Relaxed structures: amorphous Hf83Al17 oxynitride with 5% N

A learned potential made each cell by melting and quenching, and DFT then relaxed it at 0 K.

A cell of the glass, with its volume free (Al6Hf30N4O63), relaxed in r2SCAN+rVV10:
103
Lattice="10.5628 0 0 0 10.5628 0 0 0 10.5628" pbc="T T T"
O 0.96 4.135 0.098
Hf 0.372 9.256 0.176
O 5.558 0.764 0.395
O 8.913 5.438 0.37
Al 7.796 3.954 0.467
O 9.266 2.964 0.634
O 7.499 7.762 0.676
N 2.317 9.758 0.784
Hf 3.385 7.899 1.097
Hf 8.848 0.951 1.158
Hf 2.646 3.303 1.228
O 6.548 4.952 1.234
N 2.007 6.307 1.311
Hf 0.072 5.666 1.547
O 4.912 6.651 1.464
O 3.772 1.637 1.661
O 9.817 9.739 1.723
O 7.16 2.571 1.776
O 1.303 1.838 1.925
N 7.246 10.279 1.872
Hf 5.715 1.146 2.431
O 3.872 4.294 2.437
Hf 2.502 0.202 2.625
O 10.181 7.319 2.621
Hf 8.168 8.457 2.563
O 1.232 4.33 2.775
O 9.341 1.689 2.884
Hf 6.188 5.912 2.953
O 4.457 10.181 3.104
O 3.125 7.912 3.178
Al 8.037 2.912 3.31
Hf 2.804 5.782 3.285
O 6.253 8.057 3.294
O 8.053 6.371 3.441
Hf 0.41 2.555 3.637
O 9.371 3.967 3.884
O 1.23 9.869 3.892
O 2.257 1.569 4.227
O 7.27 1.59 4.249
O 6.788 4.198 4.156
O 4.908 2.259 4.309
O 4.658 6.32 4.326
O 8.969 9.272 4.271
Hf 0.251 8.152 4.37
Hf 4.687 8.564 4.453
O 1.46 6.433 4.795
Al 3.378 2.676 5.016
O 10.214 1.224 5.171
O 3.272 4.46 5.189
Hf 8.511 5.327 5.256
Hf 8.08 0.096 5.437
Al 6.307 2.808 5.355
O 1.095 3.276 5.51
O 3.524 9.96 5.615
O 9.503 7.15 5.693
O 6.323 9.477 5.65
Hf 1.537 0.295 5.862
O 6.845 6.219 6.132
Hf 4.861 5.553 6.237
O 0.804 8.99 6.191
O 7.92 3.48 6.342
Hf 1.537 5.07 6.369
O 6.311 1.39 6.516
O 10.057 4.842 6.524
O 3.255 1.815 6.62
O 4.654 7.646 6.57
Hf 10.012 2.754 6.717
O 5.401 3.695 6.855
Hf 4.792 0.218 6.969
O 8.559 1.235 7.052
O 8.655 9.33 7.092
Hf 7.061 7.947 7.212
O 0.603 1.085 7.49
Hf 10.274 7.848 7.503
O 3.41 5.243 7.639
O 1.162 6.528 7.876
O 1.523 3.821 8.135
Hf 7.089 2.475 8.178
Hf 3.492 3.111 8.271
O 6.045 9.435 8.256
O 8.551 7.103 8.409
O 3.428 10.021 8.386
Hf 9.503 0.255 8.538
O 4.955 1.651 8.634
Hf 4.291 8.168 8.553
O 9.427 2.805 8.657
O 5.93 6.816 8.746
O 0.401 9.302 8.72
O 6.747 3.967 9.524
Hf 1.957 5.628 9.52
O 7.716 0.998 9.586
N 3.459 6.905 9.802
O 2.585 2.08 9.854
O 8.796 9.388 9.937
Al 0.003 2.747 10.012
O 3.726 4.302 10.096
Hf 3.756 0.467 10.199
Al 8.74 7.049 10.169
O 10.477 0.897 10.288
Hf 5.313 5.606 10.297
O 10.561 7.205 10.409
O 4.799 8.998 10.457
Hf 6.768 9.715 10.454

A cell of the glass, with its volume free (Al6Hf28N2O62), relaxed in r2SCAN+rVV10:
98
Lattice="10.6026 0 0 0 10.6026 0 0 0 10.6026" pbc="T T T"
O 4.783 7.8 0.07
Hf 6.064 4.949 0.488
Hf 6.769 8.06 0.473
O 2.372 7.507 0.622
Hf 5.767 1.378 0.761
Hf 9.329 9.823 0.819
O 4.165 4.988 0.895
Hf 0.601 6.697 0.912
Hf 2.203 0.589 0.963
O 7.198 10.39 0.998
Hf 0.216 3.173 1.065
O 6.487 3.175 1.108
O 1.415 4.738 1.315
O 8.618 8.076 1.551
O 0.647 9.911 1.683
O 6.812 6.267 1.832
Hf 3.933 8.128 1.901
O 3.451 2.193 2.127
O 9.283 3.679 2.12
O 3.479 10.057 2.136
O 0.932 1.738 2.349
O 5.842 8.627 2.253
Hf 3.172 4.203 2.389
O 5.737 1.011 2.696
O 10.361 6.463 2.715
O 9.03 10.572 2.762
O 3.442 6.648 3.075
Hf 8.273 6.843 3.138
Hf 6.963 10.091 3.19
Hf 0.274 0.19 3.618
Hf 3.939 0.835 3.78
Al 8.88 3.775 3.762
O 4.547 4.377 3.875
O 1.887 4.688 4.015
O 7.672 5.113 4.156
O 7.539 8.305 4.226
Al 0.421 5.888 4.282
O 2.231 10.259 4.329
O 7.774 2.598 4.418
O 5.254 10.001 4.5
O 5.262 1.925 5.027
Hf 6.112 3.856 5.012
N 10.128 4.391 5.004
Hf 3.545 5.976 4.979
O 9.477 6.958 4.978
O 7.769 0.046 5.091
O 10.52 1.664 5.07
O 2.77 2.146 5.129
O 1.578 6.945 5.093
O 10.557 9.342 5.065
Hf 1.23 3.342 5.671
Hf 1.93 8.767 5.669
O 5.479 5.928 5.752
O 3.851 7.925 5.776
Hf 8.688 8.773 5.933
Al 5.91 0.147 5.972
Hf 8.705 1.639 5.999
Hf 8.708 5.515 6.176
Al 4.043 2.181 6.403
O 2.806 4.665 6.437
O 7.634 3.884 6.588
O 4.233 0.427 6.763
O 5.18 3.521 6.871
O 6.777 1.309 7.04
Hf 5.475 7.635 7
O 6.674 9.378 6.97
O 7.616 7.061 7.065
O 9.25 10.428 7.136
O 9.922 8.111 7.537
O 0.711 3.324 7.629
O 1.913 8.609 7.68
O 9.716 5.488 7.825
O 1.191 0.673 7.93
O 8.877 2.104 8.015
O 3.345 2.429 8.097
Hf 6.778 2.998 8.186
O 4.33 6.467 8.247
Hf 3.608 4.485 8.296
O 4.403 9.093 8.426
Hf 7.81 0.058 8.569
Hf 3.231 0.389 8.557
Hf 0.293 9.559 8.572
Al 0.083 1.974 8.801
Al 0.301 4.692 8.856
Hf 8.907 7.089 9.017
O 1.974 5.389 9.09
O 5.522 4.152 9.253
Hf 3.172 7.813 9.3
O 6.728 1.47 9.553
N 7.95 8.917 9.596
O 9.729 0.386 9.729
O 10.103 3.384 9.826
O 7.2 6.341 9.905
O 2.141 9.783 9.898
O 10.093 5.826 10.194
O 10.445 8.301 10.203
O 1.333 1.862 10.298
O 4.048 0.895 10.373

A cell of the glass, with its volume free (Al6Hf29N4O61), relaxed in r2SCAN+rVV10:
100
Lattice="10.605 0 0 0 10.605 0 0 0 10.605" pbc="T T T"
Hf 7.682 1.79 0.02
Hf 4.346 0.963 0.533
O 2.778 2.072 0.748
O 3.65 7.339 0.717
O 9.299 8.95 0.672
O 7.714 3.889 0.765
O 2.168 4.683 0.8
O 0.194 0.347 0.925
O 8.033 6.846 1.017
O 7.468 0.009 1.132
O 10.293 5.476 1.106
Hf 3.924 5.383 1.2
O 5.847 2.047 1.285
O 1.215 8.264 1.401
O 0.503 3.002 1.567
O 8.734 1.995 1.831
O 5.911 5.581 1.799
Hf 10.113 7.348 1.815
O 6.267 8.539 1.819
O 4.106 10.006 1.855
Hf 9.41 3.893 2.054
Hf 9.251 0.064 2.156
Al 2.161 3.21 2.258
Al 6.83 6.969 2.345
Hf 3.046 8.256 2.531
O 4.069 3.768 2.599
Hf 6.258 3.537 2.792
O 3.46 6.33 3.005
Al 5.509 9.764 3.02
O 2.085 1.691 3.178
O 7.862 4.783 3.222
O 9.387 8.815 3.207
O 1.772 4.458 3.619
O 0.332 6.968 3.742
O 7.444 7.15 3.943
O 2.065 9.405 3.853
O 7.05 10.052 3.93
O 9.855 0.561 4.021
O 4.67 8.489 3.967
O 7.234 2.289 4.084
O 9.933 3.818 4.055
O 4.74 0.557 4.204
Al 8.043 8.706 4.409
O 5.659 4.534 4.547
Hf 3.597 4.763 4.509
Hf 2.761 0.891 4.691
Hf 0.297 9.074 4.785
Hf 0.407 5.318 4.9
Hf 9.353 2.173 5.15
Hf 7.522 5.382 5.222
O 3.042 2.872 5.326
Hf 6.411 0.94 5.365
O 1.07 0.107 5.727
O 3.681 6.459 5.664
O 8.996 8.87 5.848
Hf 4.872 8.171 5.929
O 9.388 6.067 5.986
O 6.512 6.851 6.235
O 8.068 3.721 6.279
O 8.246 0.977 6.374
O 1.748 5.076 6.402
O 0.873 8.108 6.486
N 0.012 2.764 6.662
N 6.105 9.808 6.691
O 5.493 1.95 6.858
O 3.522 9.313 6.984
Hf 2.007 3.05 7.125
O 2.878 1.129 7.208
Al 3.216 5.891 7.315
O 3.874 4.251 7.486
Hf 1.567 9.972 7.528
Hf 8.228 9.91 7.609
O 4.668 7.076 7.841
Hf 9.861 7.36 7.778
Hf 4.698 0.288 7.85
Hf 9.176 3.465 8.013
Al 6.507 6.935 8.043
N 10.178 9.526 8.286
Hf 5.487 3.45 8.367
O 6.806 5.213 8.43
N 7.989 7.954 8.469
O 9.883 5.235 8.598
O 7.338 2.777 8.854
O 2.54 6.236 8.934
O 1.366 3.527 9.065
O 1.395 0.517 9.247
O 2.169 8.837 9.23
O 7.44 0.031 9.33
O 4.775 1.818 9.325
Hf 3.892 7.979 9.49
O 0.1 7.293 9.709
O 4.679 9.897 9.711
O 9.565 2.319 9.773
Hf 0.955 5.422 9.915
O 5.99 7.337 9.929
O 5.068 4.533 10.225
Hf 0.462 9.369 10.18
Hf 0.899 2 10.441
Hf 6.878 5.468 10.461
Hf 7.353 8.868 10.589

A cell of the glass, with its volume free (Al5Hf29N3O61), relaxed in r2SCAN+rVV10:
98
Lattice="10.682 0 0 0 10.682 0 0 0 10.682" pbc="T T T"
Hf 8.092 2.678 0.015
Hf 4.854 2.798 0.061
O 10.249 2.175 0.212
Hf 6.513 10.368 0.265
Hf 9.609 5.653 0.658
O 0.435 7.149 0.756
O 10.452 10.146 0.915
N 8.129 0.755 1.113
Hf 2.394 4.975 1.094
Al 6.319 7.116 1.151
O 2.728 9.443 1.212
O 1.735 2.909 1.366
O 6.554 3.122 1.372
O 7.825 6.19 1.548
O 5.23 0.759 1.555
O 8.946 3.901 1.587
O 5.958 8.834 1.585
O 4.038 3.795 1.653
Hf 0.82 8.804 1.8
Hf 10.573 2.841 2.218
O 0.407 4.91 2.385
O 5.542 6.072 2.351
Al 9.172 10.455 2.422
O 9.461 8.649 2.625
Hf 4.259 9.923 2.644
O 2.733 6.051 2.733
Hf 6.808 1.554 2.934
Hf 7.238 4.706 2.993
O 2.903 0.701 3.083
O 10.303 1.05 3.148
Hf 3.34 2.647 3.16
O 1.006 9.679 3.598
O 7.768 10.537 3.577
O 7.954 2.925 3.678
O 3.693 8.285 3.656
O 5.248 2.487 3.78
O 1.274 2.939 3.897
Al 9.41 7.449 3.927
Hf 4.543 6.301 4.044
O 0.495 7.136 3.957
O 8.505 5.899 4.087
Hf 1.432 5.138 4.179
O 3.445 4.363 4.371
O 5.279 10.47 4.388
Hf 1.242 0.887 4.525
Hf 1.982 8.357 4.733
N 6.068 4.962 4.842
O 5.905 7.631 5.127
O 2.806 6.514 5.329
O 8.509 8.094 5.29
Hf 7.044 9.543 5.251
O 3.29 1.958 5.368
O 2.532 10.13 5.545
Hf 4.834 3.448 5.711
O 0.371 5.047 5.825
Hf 7.33 6.309 5.865
Hf 4.256 0.338 6.231
O 0.363 0.657 6.24
O 8.087 0.211 6.294
O 1.417 8.186 6.699
O 5.638 1.875 6.816
Al 2.506 6.828 6.991
N 5.804 9.836 7.055
O 3.956 4.325 7.193
O 8.453 5.153 7.259
Hf 1.19 10.099 7.51
O 5.905 6.05 7.613
Hf 10.498 4.872 7.657
Hf 7.061 0.734 7.815
O 7.636 7.641 7.77
O 3.137 0.007 7.931
O 3.843 7.371 7.972
O 1.927 5.663 8.115
O 0.592 3.179 8.238
Hf 5.66 8.213 8.298
O 10.412 6.829 8.375
O 10.055 9.532 8.432
Al 9.109 8.066 8.647
Hf 4.213 5.356 8.814
O 8.605 1.675 8.92
Hf 7.387 5.719 9.006
O 1.007 0.647 9.307
O 1.758 8.843 9.355
O 7.723 9.858 9.39
O 5.865 4.287 9.64
Hf 1.378 6.943 9.627
O 8.768 4.452 9.824
O 4.935 9.548 9.765
Hf 9.708 0.271 9.882
O 6.241 1.505 9.859
Hf 1.444 2.621 9.894
O 3.223 3.867 9.902
Hf 3.08 10.239 9.971
O 5.98 6.976 10.071
O 8.66 7.06 10.068
O 3.282 1.48 10.38
O 0.732 4.873 10.409
O 3.128 6.352 10.478

A cell of the glass, with its volume free (Al7Hf28N3O62), relaxed in r2SCAN+rVV10:
100
Lattice="10.6268 0 0 0 10.6268 0 0 0 10.6268" pbc="T T T"
Hf 3.072 2.085 0.233
O 9.689 10.332 0.301
O 6.373 1.179 0.431
Hf 10.192 1.807 0.367
O 4.9 3.213 0.397
Hf 5.238 10.071 0.469
O 7.013 8.909 0.57
Hf 2.78 7.594 0.794
N 1.399 8.991 0.798
O 1.129 6.234 0.956
O 1.414 1.255 1.074
N 10.5 3.78 1.188
Al 7.546 7.209 1.188
Hf 4.65 5.065 1.338
O 7.073 3.638 1.367
O 6.035 6.398 1.392
O 3.981 0.912 1.617
O 2.867 3.682 1.551
O 8.834 5.735 1.678
O 8.902 1.631 1.889
O 3.918 8.951 1.895
Hf 8.705 10.096 2.092
Hf 1.398 4.753 2.249
Hf 2.038 10.231 2.238
Hf 5.697 2.049 2.31
O 3.321 6.297 2.414
O 8.531 8.051 2.412
O 6.183 0.012 2.52
Hf 8.775 3.735 2.486
O 10.515 9.852 2.932
O 5.067 4.147 3.198
Al 9.208 6.64 3.314
O 10.604 5.513 3.634
O 7.214 2.66 3.69
O 2.044 8.499 3.71
Hf 3.972 7.831 3.796
O 7.929 5.499 3.944
O 4.182 1.881 4.037
O 8.169 10.525 4.037
O 1.713 0.407 4.153
O 9.74 2.939 4.195
O 2.083 4.033 4.167
O 6.119 7.978 4.243
Al 3.763 3.568 4.309
Hf 6.203 10.018 4.435
O 4.194 9.761 4.635
Hf 6.583 4.335 4.834
O 9.405 7.775 4.777
Hf 0.509 9.289 4.811
Hf 8.517 1.533 5.185
Hf 0.295 4.21 5.201
O 3.59 6.596 5.22
Hf 3.154 0.738 5.454
O 6.433 1.061 5.549
O 10.018 0.119 5.732
O 4.765 3.911 5.737
Hf 7.621 7.536 5.661
O 7.696 3.327 6.132
O 6.589 5.892 6.207
O 9.55 5.136 6.34
O 0.924 7.666 6.296
O 6.998 9.289 6.447
Al 2.462 6.77 6.482
O 1.787 10.277 6.625
O 2.736 2.5 6.666
O 10.594 2.734 6.698
O 1.606 5.207 6.865
O 4.379 0.144 7.127
O 8.464 1.295 7.367
Hf 6.409 0.481 7.474
Hf 4.336 3.387 7.624
Hf 10.355 6.558 7.552
O 8.42 7.214 7.568
Hf 10.545 0.339 7.662
Hf 8.852 3.447 7.805
O 3.23 7.652 7.807
Al 6.494 5.776 7.943
Hf 1.275 3.493 8.12
O 4.767 5.258 8.144
O 5.825 2.282 8.345
Hf 3.114 9.729 8.382
O 9.408 9.537 8.539
O 6.093 7.273 8.746
O 7.358 4.507 8.768
N 10.356 4.718 8.816
O 1.233 9.981 8.949
O 0.507 1.847 9.044
Al 4.359 6.919 9.002
Hf 7.693 8.54 9.128
O 6.281 10.008 9.111
O 2.958 3.328 9.172
O 0.187 7.37 9.391
O 8.68 2.478 9.7
O 3.765 0.469 9.768
O 4.037 8.542 9.945
Hf 6.787 2.899 10.147
Al 0.169 9.118 10.065
O 8.453 7.048 10.28
O 3.705 6.015 10.385
Hf 10.077 5.754 10.603

A cell of the glass, with its volume free (Al6Hf30N4O63), relaxed in r2SCAN+rVV10:
103
Lattice="10.7472 0 0 0 10.7472 0 0 0 10.7472" pbc="T T T"
N 0.515 2.53 0.051
O 3.364 2.848 0.187
O 9.101 5.769 0.266
O 10.032 8.126 0.315
Hf 9.304 1.836 0.435
O 6.913 7.069 0.546
O 10.251 10.647 0.529
O 4.649 8.403 0.588
Hf 5.299 2.318 0.664
N 0.964 5.147 0.804
O 7.25 1.394 0.864
O 6.055 4.307 0.917
O 2.16 7.215 0.9
O 2.413 10.16 1.025
O 7.263 9.714 1.31
Hf 1.862 3.37 1.377
Hf 0.078 6.86 1.648
Al 6.134 8.411 1.621
O 8.704 3.671 1.668
Hf 7.603 5.434 1.808
Hf 3.144 8.438 2.031
Hf 0.725 0.108 2.088
O 0.792 8.712 2.429
O 9.882 1.537 2.477
O 5.458 2.081 2.641
O 1.896 1.692 2.664
Hf 6.769 0.41 2.81
O 5.23 9.675 2.812
N 9.184 6.561 2.942
O 3.898 6.67 2.911
O 6.565 7.321 2.959
Al 9.171 3.034 3.222
O 2.291 4.153 3.238
O 6.533 4.701 3.548
Al 2.593 5.783 3.745
O 1.038 6.603 3.786
O 2.735 9.26 3.892
O 7.908 1.999 4.014
O 8.126 10.016 3.984
O 0.184 10.48 3.969
Hf 8.198 7.966 4.051
N 9.796 4.185 4.431
Hf 5.418 6.31 4.415
Al 10.217 5.942 4.527
Hf 2.165 2.442 4.569
Hf 5.975 2.984 4.626
Hf 0.892 8.756 4.602
O 5.8 0.768 4.725
Hf 4.385 10.115 4.712
Hf 9.42 0.655 4.952
O 4.035 3.3 4.978
O 0.199 1.98 5.132
O 4.943 8.172 5.14
O 9.909 7.748 5.204
O 3.438 6.104 5.271
O 3.157 0.929 5.422
O 7.297 6.825 5.366
O 1.706 3.895 5.987
O 5.606 4.923 6.035
Hf 10.355 3.666 6.302
O 10.314 10.058 6.297
O 10.649 5.719 6.357
O 1.682 8.241 6.41
O 6.184 2.499 6.615
Hf 3.439 4.591 6.698
O 4.334 9.938 6.74
O 8.859 1.443 6.785
Hf 3.793 7.925 6.863
Hf 7.188 5.8 7.112
Hf 4.632 1.207 7.191
O 8.372 4.107 7.187
Hf 10.66 7.479 7.358
O 5.515 7.033 7.554
O 0.403 2.168 7.829
O 3.586 2.944 7.8
O 2.875 6.251 7.814
O 8.66 7.059 7.757
Hf 10.189 0.322 7.995
Hf 7.56 2.389 8.162
O 6.265 0.652 8.327
O 3.381 0.792 8.739
O 9.899 9.06 8.73
O 4.063 8.583 8.836
Hf 1.961 2.295 9.095
O 1.582 4.328 9.063
O 0.054 6.355 9.065
O 6.887 5.746 9.185
O 1.108 0.076 9.284
O 8.621 0.773 9.371
O 5.966 3.033 9.446
O 7.088 8.735 9.431
O 1.655 8.391 9.532
Hf 5.493 7.409 9.593
O 8.837 3.232 9.689
Hf 2.173 6.271 9.796
Hf 8.635 7.363 9.8
Hf 3.087 9.969 9.874
Al 5.734 4.676 9.996
O 4.296 5.745 9.999
Hf 10.453 4.46 10.061
Al 0.219 9.359 10.145
Hf 6.86 10.598 10.117
O 4.994 0.368 10.74
